Relaxed structures: Fd-3m MgAl2O4(111) on Pnna BiNbO4(010)

2 cells of MgAl2O4(111) on 2 of BiNbO4(010), with [1-10] along [100]; the film is strained by +0.9% and −0.4% in the plane and +0.0% along its normal. The learned potential PET-MAD placed the film on the substrate, for up to three pairs of terminations. DFT then relaxed up to 6 Å on each side of the interface, with the rest of the substrate held and the rest of the film rigid, and the same atoms of each slab alone.

The interface (32 Al, 16 Bi, 16 Mg, 16 Nb and 128 O atoms), relaxed in r2SCAN+rVV10:
208
Lattice="0 5.6805 0 -9.9596 0 0 0 0 56" pbc="T T F"
Bi -6.38 4.158 7.276
Bi -1.4 4.158 7.276
O -5.592 2.336 7.851
O -0.612 2.336 7.851
O -9.667 5.044 7.995
O -4.688 5.044 7.995
O -7.495 0.698 9.054
O -2.515 0.698 9.054
O -7.373 3.715 9.071
O -2.394 3.715 9.071
Nb -6.252 1.892 9.62
Nb -1.273 1.892 9.62
Nb -8.845 4.854 9.735
Nb -3.865 4.854 9.735
O -4.995 0.695 10.403
O -0.015 0.695 10.403
O -9.892 3.488 10.375
O -4.912 3.488 10.375
O -7.07 2.359 11.39
O -2.091 2.359 11.39
O -7.924 5.189 11.491
O -2.944 5.189 11.491
Bi -8.591 1.42 12.585
Bi -3.611 1.42 12.585
Bi -6.349 4.26 12.585
Bi -1.369 4.26 12.585
O -7.052 0.469 13.739
O -2.073 0.469 13.739
O -7.887 3.31 13.739
O -2.907 3.31 13.739
O -9.935 2.041 14.833
O -4.955 2.041 14.833
O -5.005 4.881 14.833
O -0.025 4.881 14.833
Nb -6.225 0.859 15.503
Nb -1.245 0.859 15.503
Nb -8.715 3.699 15.503
Nb -3.735 3.699 15.503
O -7.495 2.041 16.173
O -2.515 2.041 16.173
O -7.445 4.881 16.173
O -2.465 4.881 16.173
O -5.397 0.469 17.267
O -0.417 0.469 17.267
O -9.542 3.31 17.267
O -4.563 3.31 17.267
Bi -8.839 1.42 18.421
Bi -3.859 1.42 18.421
Bi -6.101 4.26 18.421
Bi -1.121 4.26 18.421
O -5.397 2.371 19.575
O -0.417 2.371 19.575
O -9.542 5.211 19.575
O -4.563 5.211 19.575
O -7.495 0.799 20.669
O -2.515 0.799 20.669
O -7.445 3.639 20.669
O -2.465 3.639 20.669
Nb -6.225 1.981 21.339
Nb -1.245 1.981 21.339
Nb -8.715 4.821 21.339
Nb -3.735 4.821 21.339
O -9.935 0.799 22.009
O -4.955 0.799 22.009
O -5.005 3.639 22.009
O -0.025 3.639 22.009
O -7.052 2.371 23.103
O -2.073 2.371 23.103
O -7.887 5.211 23.103
O -2.907 5.211 23.103
Bi -8.591 1.42 24.257
Bi -3.611 1.42 24.257
Bi -6.349 4.26 24.257
Bi -1.369 4.26 24.257
O -1.942 0.551 25.311
O -6.998 0.517 25.401
O -7.942 3.36 25.418
O -2.991 3.39 25.367
O -9.652 1.749 26.634
O -4.806 1.825 26.584
O -5.28 4.605 26.641
O -0.221 4.586 26.552
Nb -1.028 0.584 27.044
Nb -3.817 3.558 27.137
Nb -6.215 0.729 27.276
Nb -8.642 3.561 27.363
O -2.313 2.056 27.656
O -2.799 5.072 27.671
O -7.303 2.167 27.834
O -7.725 5.075 27.85
O -0.849 0.29 29.036
O -5.404 0.498 29.004
O -9.578 3.219 28.998
O -4.197 3.188 29.044
Bi -3.061 0.917 29.292
Bi -8.933 1.125 29.946
Mg -0.581 3.887 30.649
Al -4.086 3.706 30.654
Mg -5.715 0.882 30.907
O -2.478 3.782 31.445
O -9.755 2.301 31.609
O -4.713 5.049 31.609
O -9.693 5.352 31.594
O -2.317 0.944 31.738
O -7.404 0.977 31.72
O -4.735 2.419 31.672
O -7.267 3.787 31.77
Al -0.637 0.949 32.673
Al -8.112 2.403 32.713
Al -8.114 5.198 32.675
Al -3.097 5.217 32.727
Al -3.109 2.315 32.751
Al -5.706 3.77 32.774
O -3.932 3.775 33.644
O -8.974 0.966 33.666
O -3.773 0.923 33.84
O -1.57 2.215 33.812
O -8.754 3.802 33.839
O -1.56 5.346 33.8
O -6.543 2.521 33.875
O -6.533 5.059 33.852
Mg -5.615 0.947 34.472
Mg -0.62 3.781 34.453
Al -2.281 0.939 35.06
Al -7.285 3.795 35.065
Mg -8.932 0.948 35.611
Mg -3.958 3.788 35.619
O -0.81 0.95 36.272
O -3.02 2.218 36.279
O -8.003 2.518 36.28
O -5.79 3.79 36.272
O -8 5.058 36.279
O -3.023 5.358 36.28
O -5.599 0.948 36.401
O -0.619 3.788 36.401
Al -3.944 0.947 37.378
Al -6.433 2.369 37.376
Al -1.455 2.368 37.377
Al -8.924 3.788 37.378
Al -6.435 5.208 37.377
Al -1.453 5.209 37.376
O -2.29 0.948 38.354
O -7.27 3.788 38.354
O -7.076 0.948 38.48
O -4.867 2.22 38.475
O -9.848 2.517 38.476
O -2.096 3.789 38.48
O -9.846 5.06 38.475
O -4.869 5.357 38.476
Mg -8.914 0.948 39.118
Mg -3.935 3.788 39.118
Al -5.604 0.948 39.703
Al -0.624 3.789 39.703
Mg -2.293 0.948 40.289
Mg -7.273 3.788 40.289
O -4.13 0.95 40.925
O -6.34 2.218 40.931
O -1.363 2.518 40.932
O -9.11 3.79 40.925
O -1.36 5.058 40.931
O -6.343 5.358 40.932
O -8.919 0.948 41.053
O -3.939 3.788 41.053
Al -7.264 0.947 42.031
Al -9.753 2.369 42.029
Al -4.775 2.368 42.03
Al -2.284 3.788 42.031
Al -9.755 5.208 42.03
Al -4.773 5.209 42.029
O -5.61 0.948 43.007
O -0.63 3.788 43.007
O -0.436 0.948 43.133
O -8.186 2.22 43.128
O -3.209 2.517 43.129
O -5.416 3.789 43.133
O -3.207 5.06 43.128
O -8.189 5.357 43.129
Mg -7.254 3.788 43.808
Mg -2.27 0.948 43.851
Al -3.958 3.79 44.346
Al -8.902 0.948 44.374
Mg -0.57 3.787 44.923
Mg -5.645 0.95 44.979
O -7.473 0.947 45.548
O -4.612 2.498 45.542
O -4.61 5.083 45.54
O -9.691 2.211 45.552
O -2.396 3.79 45.593
O -9.691 5.364 45.551
O -7.2 3.787 45.703
O -2.256 0.952 45.882
Al -0.464 0.946 46.651
Al -3.157 2.443 46.664
Al -3.159 5.138 46.663
Al -8.005 2.372 46.787
Al -5.623 3.787 46.806
Al -8.005 5.202 46.787
O -8.914 0.947 47.649
O -3.904 3.79 47.641
O -6.418 2.435 47.672
O -8.744 3.787 47.652
O -6.419 5.138 47.672
O -3.789 0.947 47.959
O -1.515 2.27 47.974
O -1.51 5.313 47.963
Mg -0.458 3.791 48.28
Mg -5.664 0.946 48.376
Al -2.266 0.947 48.747

The strained slab of Fd-3m MgAl2O4(111) alone (32 Al, 16 Mg and 64 O atoms), relaxed in r2SCAN+rVV10:
112
Lattice="0 5.6805 0 -9.9596 0 0 0 0 32" pbc="T T F"
Al -3.938 3.796 7.046
Mg -5.786 0.955 7.393
Mg -0.52 3.796 7.35
O -4.693 2.44 7.654
O -2.397 3.797 7.717
O -4.697 5.148 7.66
O -7.435 0.956 8.047
O -2.299 0.955 8.043
O -9.741 2.299 8.021
O -7.244 3.796 8.029
O -9.741 5.293 8.021
Al -0.576 0.956 8.904
Al -8.16 2.367 8.923
Al -8.16 5.226 8.923
Al -3.038 2.286 9.043
Al -3.038 5.305 9.044
Al -5.778 3.798 9.073
O -3.969 3.795 9.761
O -8.969 0.956 10.008
O -3.827 0.955 10.086
O -6.486 2.528 10.143
O -8.695 3.796 10.14
O -6.487 5.066 10.144
O -1.597 2.247 10.152
O -1.597 5.344 10.154
Mg -0.56 3.795 10.743
Mg -5.646 0.956 10.793
Al -7.281 3.796 11.349
Al -2.247 0.956 11.376
Mg -8.92 0.956 11.917
Mg -3.947 3.796 11.873
O -0.798 0.958 12.569
O -3.008 2.226 12.575
O -7.99 2.526 12.576
O -5.778 3.798 12.569
O -7.988 5.066 12.575
O -3.01 5.366 12.576
O -5.586 0.957 12.697
O -0.607 3.797 12.697
Al -3.932 0.956 13.674
Al -6.42 2.377 13.672
Al -1.442 2.376 13.673
Al -8.912 3.796 13.674
Al -6.422 5.217 13.673
Al -1.441 5.218 13.672
O -2.278 0.956 14.65
O -7.258 3.796 14.65
O -7.064 0.957 14.776
O -4.854 2.228 14.771
O -9.836 2.526 14.772
O -2.084 3.797 14.776
O -9.834 5.068 14.771
O -4.856 5.366 14.772
Mg -8.902 0.956 15.414
Mg -3.922 3.797 15.414
Al -5.591 0.957 15.999
Al -0.612 3.797 15.999
Mg -2.281 0.956 16.585
Mg -7.261 3.796 16.585
O -4.118 0.958 17.221
O -6.328 2.226 17.227
O -1.35 2.526 17.228
O -9.098 3.798 17.221
O -1.348 5.066 17.227
O -6.33 5.366 17.228
O -8.906 0.957 17.349
O -3.926 3.797 17.349
Al -7.252 0.956 18.327
Al -9.74 2.377 18.325
Al -4.762 2.376 18.326
Al -2.272 3.796 18.327
Al -9.742 5.217 18.326
Al -4.761 5.218 18.325
O -5.598 0.956 19.303
O -0.618 3.796 19.303
O -0.424 0.957 19.429
O -8.174 2.228 19.424
O -3.196 2.526 19.425
O -5.404 3.797 19.429
O -3.194 5.068 19.424
O -8.176 5.366 19.425
Mg -2.257 0.956 20.147
Mg -7.242 3.796 20.104
Al -3.945 3.798 20.642
Al -8.89 0.957 20.67
Mg -0.557 3.796 21.219
Mg -5.633 0.958 21.275
O -7.46 0.955 21.844
O -9.679 2.219 21.848
O -4.599 2.507 21.838
O -4.597 5.091 21.836
O -9.679 5.373 21.847
O -2.384 3.799 21.889
O -7.188 3.795 21.999
O -2.244 0.96 22.178
Al -0.451 0.955 22.947
Al -3.145 2.452 22.96
Al -3.146 5.147 22.959
Al -7.993 2.381 23.083
Al -5.611 3.795 23.102
Al -7.993 5.21 23.083
O -8.902 0.956 23.945
O -8.732 3.795 23.948
O -3.891 3.798 23.936
O -6.406 2.443 23.968
O -6.407 5.146 23.968
O -3.776 0.955 24.255
O -1.502 2.279 24.27
O -1.498 5.321 24.259
Mg -0.445 3.799 24.576
Mg -5.652 0.954 24.672
Al -2.254 0.955 25.043
